Relaxed surfaces of KTe2 (Pmma)

Miller indices refer to the conventional cell with roughly a = 18.3 Å, b = 11.1 Å, c = 4.5 Å. A slab's termination, or an adsorbate's site, needn't be the most stable one. Unless it was free, the lattice is the bulk crystal's, which may come from another functional.

A (001) slab (24 K and 48 Te atoms), relaxed in r2SCAN+rVV10:
72
Lattice="11.0738 0 0 0 18.3756 0 0 0 29.36" pbc="T T F"
K 0 13.929 7.699
Te 2.735 11.631 8.22
Te 8.339 11.631 8.22
K 0 9.426 8.316
Te 2.761 15.983 8.272
Te 8.313 15.983 8.272
K 5.537 6.856 9.934
K 5.537 2.153 10.04
Te 2.738 13.775 10.062
Te 8.335 13.775 10.062
Te 2.754 18.299 10.131
Te 8.32 18.299 10.131
Te 2.784 9.05 10.297
Te 8.29 9.05 10.297
K 5.537 11.383 10.293
K 5.537 16.101 10.272
Te 2.752 4.593 10.382
Te 8.322 4.593 10.382
K 0 0.046 12.215
Te 2.823 6.819 12.209
Te 8.25 6.819 12.209
Te 2.802 2.303 12.262
Te 8.271 2.303 12.262
K 0 13.825 12.276
Te 2.775 16.131 12.47
Te 8.299 16.131 12.47
K 0 4.503 12.594
K 0 9.129 12.586
Te 2.764 11.478 12.652
Te 8.31 11.478 12.652
Te 2.771 13.815 14.393
Te 8.302 13.815 14.393
K 5.537 2.365 14.483
Te 2.775 0.062 14.578
Te 8.299 0.062 14.578
K 5.537 6.961 14.593
Te 2.775 9.249 14.782
Te 8.299 9.249 14.782
K 5.537 16.149 14.767
K 5.537 11.553 14.877
Te 2.771 4.627 14.967
Te 8.302 4.627 14.967
Te 2.764 2.29 16.708
Te 8.31 2.29 16.708
K 0 13.691 16.766
K 0 18.316 16.774
Te 2.775 6.943 16.891
Te 8.299 6.943 16.891
K 0 4.637 17.084
K 0 9.234 17.145
Te 2.802 11.491 17.098
Te 8.271 11.491 17.098
Te 2.823 16.006 17.151
Te 8.25 16.006 17.151
Te 2.752 13.78 18.978
Te 8.322 13.78 18.978
K 5.537 2.196 19.067
K 5.537 6.913 19.088
Te 2.784 18.238 19.063
Te 8.29 18.238 19.063
Te 2.754 9.111 19.229
Te 8.32 9.111 19.229
Te 2.738 4.587 19.298
Te 8.335 4.587 19.298
K 5.537 11.341 19.32
K 5.537 16.044 19.426
K 0 0.238 21.044
Te 2.735 2.443 21.14
Te 8.339 2.443 21.14
Te 2.761 6.795 21.089
Te 8.313 6.795 21.089
K 0 4.741 21.661

A (001) slab (24 K and 48 Te atoms), relaxed in r2SCAN+rVV10 with the first 36 atoms held:
72
Lattice="11.0738 0 0 0 18.3756 0 0 0 28.9713" pbc="T T F"
K 5.537 2.275 12.076
K 5.537 6.913 12.076
Te 2.785 13.782 12.075
Te 8.289 13.782 12.075
Te 2.777 0 12.25
Te 8.296 0 12.25
Te 2.777 9.188 12.25
Te 8.296 9.188 12.25
Te 2.785 4.594 12.426
Te 8.289 4.594 12.426
K 5.537 11.463 12.425
K 5.537 16.101 12.425
Te 2.756 2.311 14.326
Te 8.318 2.311 14.326
Te 2.756 6.877 14.326
Te 8.318 6.877 14.326
K 0 13.782 14.291
K 0 0 14.486
K 0 9.188 14.486
Te 2.756 11.499 14.645
Te 8.318 11.499 14.645
Te 2.756 16.065 14.645
Te 8.318 16.065 14.645
K 0 4.594 14.68
K 5.537 2.275 16.546
K 5.537 6.913 16.546
Te 2.785 13.782 16.546
Te 8.289 13.782 16.546
Te 2.777 0 16.721
Te 8.296 0 16.721
Te 2.777 9.188 16.721
Te 8.296 9.188 16.721
Te 2.785 4.594 16.896
Te 8.289 4.594 16.896
K 5.537 11.463 16.896
K 5.537 16.101 16.896
Te 3.036 4.567 7.947
Te 8.038 4.567 7.947
Te 2.439 8.94 7.972
Te 8.634 8.94 7.972
K 5.537 9.421 9.035
K 5.537 0.039 9.077
Te 2.855 2.386 9.739
Te 8.219 2.386 9.739
Te 2.867 6.817 9.743
Te 8.207 6.817 9.743
K 0 4.559 9.818
K 0 13.693 9.824
K 0 0.184 10.031
Te 2.738 11.424 10.069
Te 8.335 11.424 10.069
K 0 9.082 10.265
Te 2.758 16.043 10.289
Te 8.316 16.043 10.289
Te 2.758 6.855 18.682
Te 8.316 6.855 18.682
K 0 18.27 18.707
Te 2.738 2.236 18.902
Te 8.335 2.236 18.902
K 0 9.372 18.94
K 0 4.505 19.148
Te 2.855 11.574 19.232
Te 8.219 11.574 19.232
K 0 13.746 19.153
Te 2.867 16.005 19.228
Te 8.207 16.005 19.228
K 5.537 0.234 19.937
K 5.537 9.226 19.894
Te 3.036 13.755 21.024
Te 8.038 13.755 21.024
Te 2.439 18.127 21
Te 8.634 18.127 21

A (011) slab (24 K and 48 Te atoms), relaxed in r2SCAN+rVV10 with the first 24 atoms held:
72
Lattice="11.9421 0 0 0 18.3756 0 0 0 29.7565" pbc="T T F"
Te 7.773 2.311 13.699
Te 7.773 6.877 13.699
Te 1.812 13.782 13.686
Te 1.739 0 13.845
Te 1.739 9.188 13.845
Te 1.68 4.594 14.011
Te 7.653 11.499 13.994
Te 7.653 16.065 13.994
K 4.363 2.275 14.716
K 4.363 6.913 14.716
K 10.341 13.782 14.698
K 10.269 0 14.878
K 10.269 9.188 14.878
K 4.232 11.463 15.04
K 4.232 16.101 15.04
K 10.196 4.594 15.059
Te 6.915 13.782 15.746
Te 0.942 2.311 15.762
Te 0.942 6.877 15.762
Te 6.856 0 15.911
Te 6.856 9.188 15.911
Te 6.784 4.594 16.071
Te 0.822 11.499 16.058
Te 0.822 16.065 16.058
Te 9.826 4.594 7.895
Te 9.496 2.413 9.617
Te 9.496 6.775 9.617
Te 3.327 0.317 9.805
Te 3.327 8.871 9.805
Te 3.382 4.594 9.927
Te 9.187 11.585 9.923
Te 9.187 15.978 9.923
K 6.146 2.367 10.381
K 6.146 6.821 10.381
K 0.03 13.782 10.524
K 11.873 0.027 10.673
K 0.033 4.594 10.714
K 11.873 9.161 10.673
K 5.82 11.202 10.881
K 5.82 16.361 10.881
Te 8.525 13.782 11.551
Te 2.678 2.288 11.672
Te 2.678 6.9 11.672
Te 8.453 0 11.943
Te 8.556 4.594 11.875
Te 8.453 9.188 11.943
Te 2.47 11.534 11.925
Te 2.47 16.029 11.925
Te 0.142 0 17.813
Te 6.125 2.346 17.832
Te 6.125 6.841 17.832
Te 0.142 9.187 17.813
Te 0.039 13.782 17.881
Te 5.917 11.475 18.085
Te 5.917 16.088 18.085
Te 0.071 4.594 18.205
K 2.775 2.015 18.876
K 2.775 7.173 18.876
K 8.562 13.782 19.043
K 8.664 9.215 19.083
K 8.664 18.349 19.083
K 8.565 4.594 19.232
K 2.449 11.554 19.376
K 2.449 16.009 19.376
Te 11.35 2.397 19.833
Te 11.35 6.79 19.833
Te 5.213 13.782 19.83
Te 5.269 9.505 19.952
Te 5.269 18.058 19.952
Te 11.041 11.6 20.14
Te 11.041 15.963 20.14
Te 10.711 13.782 21.862

A (101) slab (24 K and 48 Te atoms), relaxed in r2SCAN+rVV10 with the first 28 atoms held:
72
Lattice="11.0738 0 0 0 18.9115 0 0 0 28.2231" pbc="T T F"
K 5.537 16.131 11.756
K 0 8.927 12.124
Te 2.777 18.383 12.124
Te 8.296 18.383 12.124
K 5.537 1.723 12.492
Te 2.756 11.135 12.825
Te 8.318 11.135 12.825
K 0 13.437 13.021
Te 2.785 3.894 13.38
Te 8.289 3.894 13.38
K 5.537 6.23 13.588
Te 2.756 15.572 13.904
Te 8.318 15.572 13.904
Te 2.777 8.399 14.296
Te 8.296 8.399 14.296
K 0 17.855 14.296
Te 2.756 1.226 14.687
Te 8.318 1.226 14.687
K 5.537 10.568 15.003
Te 2.785 12.904 15.211
Te 8.289 12.904 15.211
K 0 3.361 15.57
Te 2.756 5.663 15.766
Te 8.318 5.663 15.766
K 5.537 15.075 16.099
K 0 7.871 16.467
Te 2.777 17.326 16.467
Te 8.296 17.326 16.467
Te 2.783 0.737 8.055
Te 8.291 0.737 8.055
K 5.537 2.788 8.07
K 0 10.169 8.069
Te 2.747 12.3 8.6
Te 8.327 12.3 8.6
K 0 14.713 8.637
Te 2.765 4.964 9.031
Te 8.309 4.964 9.031
K 5.537 7.327 9.195
Te 2.845 16.762 9.518
Te 8.229 16.762 9.518
Te 2.785 9.42 9.93
Te 8.289 9.42 9.93
K 0 18.897 9.931
Te 2.781 2.304 10.34
Te 8.293 2.304 10.34
K 5.537 11.69 10.608
Te 2.714 14.052 10.818
Te 8.36 14.052 10.818
K 0 4.504 11.14
Te 2.806 6.758 11.367
Te 8.267 6.758 11.367
K 5.537 0.616 16.903
Te 2.806 10.044 17.187
Te 8.268 10.044 17.187
K 0 12.336 17.411
Te 2.749 2.802 17.72
Te 8.325 2.802 17.72
K 5.537 5.157 17.969
Te 2.777 14.414 18.353
Te 8.297 14.414 18.353
Te 2.732 7.264 18.55
Te 8.342 7.264 18.55
K 0 16.703 18.581
Te 2.738 0.234 18.963
Te 8.336 0.234 18.963
K 5.537 9.329 19.304
Te 2.747 11.802 19.523
Te 8.327 11.802 19.523
Te 2.77 4.524 19.941
Te 8.304 4.524 19.941
K 0 2.41 20.003
K 5.537 13.88 20.275

A (111) slab (24 K and 48 Te atoms), relaxed in r2SCAN+rVV10 with the first 27 atoms held:
72
Lattice="11.9421 0 0 1.6735 18.8373 0 0 0 28.3985" pbc="T T F"
Te 5.158 14.618 12.025
K 1.673 9.875 12.177
Te 10.131 5.131 12.33
Te 4.289 7.426 12.531
K 7.579 12.058 12.836
Te 11 16.777 12.829
K 1.746 14.396 13.012
Te 3.412 0.227 13.192
Te 10.203 9.647 13.185
Te 9.446 2.514 13.557
Te 4.169 11.87 13.837
K 7.579 16.582 13.857
Te 10.262 14.165 14.035
K 0 0 14.199
Te 3.354 4.672 14.364
K 6.036 2.255 14.542
Te 9.446 6.968 14.562
Te 4.169 16.323 14.841
Te 3.412 9.19 15.213
Te 10.203 18.61 15.207
K 11.869 4.442 15.386
Te 2.615 2.06 15.57
K 6.036 6.779 15.563
Te 9.327 11.411 15.868
Te 3.485 13.706 16.069
K 11.942 8.963 16.221
Te 8.457 4.219 16.373
Te 12.615 13.499 7.803
Te 11.771 6.143 8.241
K 3.169 11.048 8.576
K 9.279 12.826 8.754
K 3.432 15.477 8.926
Te 12.529 17.692 8.853
Te 5.03 1.397 9.311
Te 11.202 3.654 9.332
Te 11.743 10.395 9.252
Te 5.882 13.026 9.782
K 9.174 17.753 9.907
Te 11.936 15.132 9.955
K 1.637 1.093 10.085
K 7.872 3.301 10.244
Te 5.019 5.574 10.282
Te 11.116 7.874 10.461
Te 5.823 17.243 10.828
Te 10.22 0.679 11.195
K 1.638 5.377 11.203
Te 5.083 9.801 11.187
Te 4.411 3.02 11.504
K 7.757 7.627 11.454
Te 11.008 12.261 11.768
Te 2.609 6.672 16.761
K 5.893 11.144 16.94
Te 9.207 15.797 16.923
Te 8.562 8.886 17.162
K 11.979 13.369 17.24
Te 3.408 18.264 17.268
Te 7.856 1.619 17.602
Te 2.544 10.935 17.917
Te 8.603 13.233 18.112
K 5.77 15.556 18.12
K 12.005 17.794 18.344
Te 1.914 3.802 18.385
K 4.505 1.14 18.51
Te 7.867 6.001 18.481
Te 2.452 15.182 18.949
Te 8.62 17.428 19.091
Te 1.836 8.324 19.152
K 10.361 3.734 19.424
Te 1.14 1.262 19.515
K 4.56 6.251 19.714
Te 1.991 12.695 20.117
Te 1.288 5.428 20.554

A (100) slab (16 K and 32 Te atoms), relaxed in r2SCAN+rVV10:
48
Lattice="4.4704 0 0 0 22.1476 0 0 0 33.9356" pbc="T T F"
K 0.206 0 7.787
Te 2.451 2.732 7.983
Te 2.451 19.416 7.983
K 2.04 5.538 9.947
K 2.04 16.61 9.947
Te 4.308 2.699 10.116
Te 4.308 19.449 10.116
Te 4.272 8.258 10.183
Te 4.272 13.889 10.183
K 0.191 11.074 12.155
Te 2.395 8.242 12.293
Te 2.395 13.905 12.293
Te 2.39 2.797 12.368
Te 2.39 19.35 12.368
K 0.164 0 12.499
K 2.086 5.547 14.641
Te 4.323 8.323 14.553
Te 4.323 13.824 14.553
K 2.086 16.6 14.641
Te 4.343 2.749 14.813
Te 4.343 19.399 14.813
K 0.149 11.074 16.793
Te 2.102 2.789 16.957
Te 2.369 8.285 16.979
Te 2.369 13.862 16.979
Te 2.102 19.359 16.957
K 4.322 0 17.142
Te 0.128 8.325 19.123
Te 0.128 13.823 19.123
K 2.384 5.527 19.294
K 2.384 16.621 19.294
Te 0.147 2.751 19.382
Te 0.147 19.397 19.382
K 4.306 11.074 21.436
Te 2.075 2.831 21.642
Te 2.081 8.277 21.568
Te 2.081 13.871 21.568
Te 2.075 19.316 21.642
K 4.28 0 21.781
Te 0.199 2.815 23.753
Te 0.162 8.375 23.819
Te 0.162 13.773 23.819
Te 0.199 19.332 23.753
K 2.43 5.536 23.989
K 2.43 16.612 23.989
Te 2.019 8.342 25.952
Te 2.019 13.806 25.952
K 4.264 11.074 26.149

A (421) slab (32 K and 64 Te atoms), relaxed in r2SCAN+rVV10 with the first 48 atoms held:
96
Lattice="14.2327 0 0 -2.9994 23.0485 0 0 0 24.1223" pbc="T T F"
K 0.014 7.145 10.553
Te 3.572 7.162 10.59
Te 10.67 7.171 10.578
Te -0.755 12.911 10.561
K 2.822 12.942 10.58
Te 6.381 12.901 10.573
K -0.069 21.577 10.554
Te 3.49 21.562 10.574
Te 10.58 21.574 10.558
Te 2.051 4.203 10.67
K 5.617 4.199 10.675
Te 9.182 4.196 10.679
Te 0.566 15.72 10.679
Te 7.668 15.727 10.67
K 11.233 15.723 10.675
Te 0.564 1.227 10.771
Te 7.661 1.237 10.759
K 11.219 1.254 10.796
Te 4.744 9.885 10.775
K 8.303 9.87 10.795
Te 11.886 9.873 10.792
Te 1.853 18.546 10.776
K 5.411 18.505 10.77
Te 8.989 18.536 10.788
K 11.438 5.045 13.326
Te 3.572 10.802 13.346
Te 10.67 10.811 13.334
Te 0.682 19.462 13.347
Te 7.772 19.475 13.331
K 11.355 19.477 13.327
K 2.808 2.1 13.448
Te 13.476 2.103 13.443
Te 0.764 5.062 13.363
Te 7.861 5.072 13.351
K 0.014 10.842 13.353
Te 4.86 13.627 13.443
K 8.425 13.624 13.448
Te 6.374 2.096 13.452
Te 1.935 7.786 13.548
Te 11.99 13.62 13.452
Te -0.955 16.446 13.549
K 2.603 16.405 13.543
Te 1.853 22.186 13.532
Te 8.989 22.176 13.544
K 5.495 7.77 13.568
Te 9.078 7.773 13.565
Te 6.18 16.437 13.561
K 5.411 22.203 13.569
K 5.694 0.626 7.714
K 2.777 9.297 7.718
K 5.55 15.004 7.755
Te 2.107 0.725 7.889
Te 9.222 0.689 7.931
K 8.347 6.312 7.866
Te 6.299 9.275 7.926
Te -0.805 9.362 7.896
K -0.3 17.877 7.896
Te 3.291 3.27 8.013
Te 10.355 3.254 7.992
K -0.269 3.397 8.002
Te 0.388 11.944 7.973
Te 7.459 11.896 7.96
K 11.068 12.044 7.97
Te 1.951 15.151 7.965
Te 9.073 15.157 7.997
Te 3.246 17.738 7.994
Te 10.312 17.761 7.967
K 8.154 20.678 7.952
Te 4.729 6.41 8.085
Te 11.847 6.432 8.108
Te 4.533 20.634 8.075
Te -2.561 20.681 8.097
Te 0.893 8.713 16.047
Te 7.987 8.667 16.026
Te 0.697 22.938 16.038
Te 7.811 22.915 16.014
K 8.694 2.902 16.12
Te 5.134 3.029 16.109
Te 12.302 3.045 16.131
Te 2.18 11.61 16.128
Te 10.586 14.19 16.125
Te 5.038 17.403 16.149
Te 6.318 5.574 16.233
Te 13.435 5.61 16.192
K 11.504 8.669 16.171
K 5.726 11.47 16.226
Te 9.346 11.586 16.155
Te 3.475 14.196 16.157
K 8.59 17.303 16.152
Te -2.033 17.451 16.162
Te 6.231 19.985 16.226
Te -0.874 20.072 16.197
K -2.921 23.035 16.256
K 2.731 5.673 16.409
K -0.124 14.343 16.367
K 2.648 20.051 16.404

A (410) slab (24 K and 48 Te atoms), relaxed in r2SCAN+rVV10 with the first 24 atoms held:
72
Lattice="4.4704 0 0 0 47.9555 0 0 0 26.2036" pbc="T T F"
Te 2.235 0.955 12.038
Te 4.311 6.952 12.023
Te 2.41 12.937 12.035
Te 4.311 18.93 12.049
Te 2.235 24.933 12.038
Te 0.16 30.93 12.023
Te 2.06 36.915 12.035
Te 0.16 42.908 12.049
K 0 3.521 13.102
K 2.061 9.507 13.122
K 0.194 15.509 13.102
K 2.061 21.512 13.082
K 0 27.498 13.102
K 2.41 33.484 13.122
K 4.276 39.487 13.102
K 2.41 45.49 13.082
Te 0.16 0.089 14.18
Te 2.235 6.086 14.166
Te 4.311 12.089 14.154
Te 2.41 18.082 14.169
Te 4.311 24.067 14.18
Te 2.235 30.064 14.166
Te 0.16 36.067 14.154
Te 2.06 42.06 14.169
Te 4.14 8.65 7.936
Te 0.331 32.628 7.936
Te 2.427 2.683 7.95
Te 2.477 14.61 7.966
Te 0.058 20.647 8.001
Te 2.043 26.661 7.95
Te 1.994 38.588 7.966
Te 4.412 44.625 8.001
K 0.19 5.296 8.675
K 1.949 11.241 8.666
K 0.04 17.249 8.739
K 2.389 23.302 8.729
K 4.28 29.274 8.675
K 2.521 35.218 8.666
K 4.431 41.227 8.739
K 2.081 47.279 8.729
Te 4.211 1.878 9.969
Te 2.394 7.832 9.986
Te 4.292 13.811 9.976
Te 1.941 19.888 9.954
Te 0.259 25.855 9.969
Te 2.077 31.81 9.986
Te 0.179 37.789 9.976
Te 2.529 43.866 9.954
Te 0.259 5.164 16.235
Te 1.941 11.13 16.25
Te 4.292 17.208 16.227
Te 2.394 23.187 16.217
Te 4.211 29.141 16.235
Te 2.529 35.108 16.25
Te 0.179 41.186 16.227
Te 2.077 47.164 16.217
K 4.28 1.745 17.529
K 2.389 7.717 17.474
K 0.04 13.77 17.464
K 1.949 19.778 17.538
K 0.19 25.723 17.529
K 2.081 31.695 17.474
K 4.431 37.747 17.464
K 2.521 43.756 17.538
Te 0.058 10.372 18.203
Te 2.477 16.409 18.237
Te 4.412 34.35 18.203
Te 1.994 40.387 18.237
Te 2.043 4.358 18.253
Te 4.14 22.369 18.267
Te 2.427 28.336 18.253
Te 0.331 46.346 18.267
